Relaxed structures from a DFT study of the aqueous cleavage of the W-O bond of WO2(OH)-OWO2OH (a cluster model of WO3) by H2SO4; 3 further explicit waters, its parts already together

They can include metastable forms and fragments. Learned potentials proposed many of the starting structures.

The products' complex (10 H, 14 O, 1 S and 2 W atoms, singlet), relaxed in B3LYP-D4 in a continuum of water:
27
pbc="F F F"
O 1.624 -2.365 -0.093
W 2.221 -1.785 -1.628
O 3.294 -2.963 -2.303
O 0.821 -1.554 -2.833
O 3.201 -0.216 -1.381
W 0.52 1.847 0.857
O 2.141 1.448 0.407
O 0.072 0.84 2.201
O 0.88 3.472 1.764
O -2.607 -0.119 0.018
S -1.782 0.36 -1.086
O -1.55 -0.656 -2.109
O -0.362 0.682 -0.505
O -2.275 1.628 -1.639
O -2.109 -2.388 1.442
O 0.255 -1.806 2.038
O -0.716 3.198 -0.268
H -0.071 -1.198 -2.548
H 0.182 3.951 2.244
H 2.868 0.446 -0.713
H -2.157 -3.174 0.874
H -2.364 -1.626 0.868
H -0.732 -2.093 1.801
H 0.817 -2.003 1.221
H 0.241 -0.812 2.155
H -1.425 2.825 -0.869
H -0.988 4.063 0.086

An intermediate (10 H, 14 O, 1 S and 2 W atoms, singlet), relaxed in B3LYP-D4 in a continuum of water:
27
pbc="F F F"
O 2.433 3.246 1.712
W 1.663 1.843 1.056
O 2.809 1.087 -0.19
O 1.382 0.711 2.359
O 0.035 2.366 0.312
W -1.539 1.857 -0.674
O -2.714 2.905 0.043
O -1.192 2.61 -2.188
O -1.946 0.498 1.166
O 0.346 -2.086 -1.828
S -0.783 -1.46 -1.152
O -0.842 -1.85 0.286
O -2.075 -1.714 -1.805
O -0.561 0.054 -1.18
O 2.736 -1.535 -0.528
O 1.348 -1.811 1.659
O -3.148 0.668 -1.434
H 0.458 -1.893 1.162
H -1.531 -0.395 1.145
H -1.723 0.897 2.023
H 2.018 -1.796 -1.153
H 2.815 0.094 -0.37
H 1.352 -0.873 2.036
H 3.534 -2.022 -0.788
H 2.042 -1.801 0.919
H -3.979 0.683 -0.927
H -2.937 -0.285 -1.662

The reactants' complex (10 H, 14 O, 1 S and 2 W atoms, singlet), relaxed in B3LYP-D4 in a continuum of water:
27
pbc="F F F"
O 2.872 -0.738 1.648
W 1.982 0.524 2.467
O 2.993 1.22 3.684
O 0.486 -0.208 3.283
O 1.484 1.828 1.217
W 0.226 2.082 -0.223
O 0.099 3.799 -0.271
O -1.189 1.42 0.555
O 1.46 1.058 -1.364
O -2.465 -0.82 0.879
S -1.557 -2.108 0.777
O -0.746 -1.939 -0.45
O -0.702 -2.147 1.966
O -2.492 -3.204 0.694
O 1.762 -1.38 -0.671
O -1.397 -0.416 -2.691
O -0.81 2.003 -2.104
H -0.006 -0.942 2.801
H 1.499 1.23 -2.319
H -1.938 0.036 0.766
H 2.212 -1.288 0.222
H 1.685 -0.417 -1.021
H 0.803 -1.673 -0.508
H -1.24 -0.978 -1.899
H -2.33 -0.546 -2.921
H -1.084 1.046 -2.369
H -1.608 2.557 -2.147

An intermediate (10 H, 14 O, 1 S and 2 W atoms, singlet), relaxed in B3LYP-D4 in a continuum of water:
27
pbc="F F F"
O -0.736 2.036 -3.091
W -0.322 0.661 -2.143
O 1.398 0.395 -2.304
O -1.236 -0.815 -2.82
O -0.724 1.009 -0.328
W -0.923 -0.408 1.597
O -1.336 -1.659 0.459
O -0.936 -1.204 3.121
O -2.477 0.673 1.736
O 0.303 1.305 2.29
S 1.676 0.768 1.897
O 2.48 0.447 3.05
O 1.142 -0.561 1.242
O 2.316 1.582 0.896
O -0.966 3.348 0.591
O 2.006 -1.77 -0.936
O -0.177 -2.94 -1.575
H -0.701 -2.7 -0.77
H -2.769 0.957 2.618
H -0.851 1.998 -0.023
H 1.952 -0.968 -1.542
H -0.438 4.005 0.109
H -0.486 3.194 1.424
H 1.199 -2.352 -1.21
H 1.772 -1.391 -0.035
H -0.896 -1.713 -2.541
H -0.271 -3.896 -1.714

An intermediate (10 H, 14 O, 1 S and 2 W atoms, singlet), relaxed in B3LYP-D4 in a continuum of water:
27
pbc="F F F"
O -2.555 1.758 1.574
W -2.344 0.088 1.962
O -1.326 -0.017 3.377
O -3.983 -0.733 2.352
O -1.465 -0.727 0.55
W -0.919 -0.652 -1.311
O -1.79 -2.021 -1.895
O -1.809 0.742 -1.809
O 0.214 -0.508 -3.098
O 0.878 -1.694 -0.651
S 1.772 -0.529 -0.214
O 2.986 -0.5 -1.009
O 0.835 0.621 -0.557
O 2.032 -0.587 1.22
O 2.421 -1.717 -3.488
O 0.199 2.717 1.201
O 1.023 1.132 2.964
H 1.465 0.455 2.369
H 0.364 0.393 -3.432
H 2.367 -2.685 -3.442
H 0.418 2.128 0.446
H 1.069 -1.057 -3.282
H 2.875 -1.44 -2.665
H 0.693 1.881 2.292
H -0.774 2.658 1.276
H -4.824 -0.397 1.993
H 0.178 0.691 3.277

A reactant or product on its own (2 H, 7 O, 1 S and 1 W atoms, singlet), relaxed in B3LYP-D4 in a continuum of water:
11
pbc="F F F"
O -2.738 0.116 0.814
S -1.373 0.344 1.167
O -0.948 1.622 1.633
O -0.926 -0.674 2.279
O -0.51 -0.089 -0.053
W 1.226 0.065 -0.927
O 2.105 -1.388 -0.684
O 2.115 1.325 -0.172
O 1.114 0.475 -2.745
H -1.263 -1.581 2.121
H 1.196 -0.214 -3.431
